Crystal record: CoPt7Si2 (I4/mmm)

This crystal was built from MnPt7Si2 (I4/mmm; itself a constructed crystal) by replacing Mn by Co.

The geometry is from PBEsol (VASP, 500 eV cutoff) under symmetry constraints. Values from the machine-learned potential MACE-MPA-0 and LDA (Quantum ESPRESSO) follow a separate relaxation.

Computing times, on virtual CPUs of a shared Intel Xeon server
Method | k-points | One run
PBEsol (VASP) | 8×8×8 | not given
LDA (Quantum ESPRESSO) | 8×8×8 | 3 min on 16 CPUs
SCAN (VASP) | 8×8×8 | not given
MACE-MPA-0 | n/a | under 1 s on 1 CPU
PBEsol+DMFT (w2dynamics) | 10×10×10 | not given
One run is the wall time to compute the 10-atom cell from scratch, at fixed geometry with those k-points, plus any analysis of its bands, orbitals and charges, which differs between methods. DMFT's k-points and times are for primitive cells, which can have fewer atoms, and one run covers its bands and all the iterations of its loop.

The anisotropy is the energy with the spins across an axis, as a mean over such directions, less that with them along it. Here that axis is the crystal's main axis of symmetry. It is the spin-orbit part alone, with no dipolar or shape energy, for a perfectly ordered crystal at 0 K, from the magnetic force theorem on a finer k-mesh than the one listed (in the first method, 16×16×16). In tests on 17 metals, PBEsol gave the measured sign for 16, but came within a factor of two for only 10. The spins were started parallel, and another order may lie lower.

The crystal is tetragonal (I4/mmm). Its primitive cell in POSCAR format:
CoPt7Si2
1.0
0 0 -3.9114
0 -3.9114 0
-9.7113 1.9557 -1.9557
Si Co Pt
2 1 7
Direct
0.3261 0.6739 0.3478
0.6739 0.3261 0.6522
0 0 0
0.5 0.5 0
0.75 0.75 0.5
0.25 0.25 0.5
0.5999 0.9001 0.8003
0.4001 0.0999 0.1997
0.0999 0.4001 0.8003
0.9001 0.5999 0.1997

Formation energy (eV/atom): PBEsol gives −0.445, MACE-MPA-0 gives −0.444, LDA gives −0.434
Spin moment per atom (μB): PBEsol gives 0.27, LDA gives 0.27
Volume per atom (Å³): PBEsol gives 14.86, MACE-MPA-0 gives 15.32, LDA gives 14.54
Magnetocrystalline anisotropy (positive for an easy axis), in meV/atom: PBEsol gives 0.086

It has no band gap in PBEsol, and the states at the Fermi level are mainly Pt d and Co d. Dynamical mean-field theory (PBEsol+DMFT in w2dynamics; U = 7.3 eV and J = 0.88 eV on Co d) describes the paramagnet at 600 K. Such results depend on U and J. The paramagnet is a bad metal, in which d electrons of Co scatter too strongly to form quasiparticles, so it has no mass enhancement. It has unscreened d moments of up to 1.8 μB.

At 0 K, MACE-MPA-0 finds no imaginary vibration in a supercell of 40 atoms.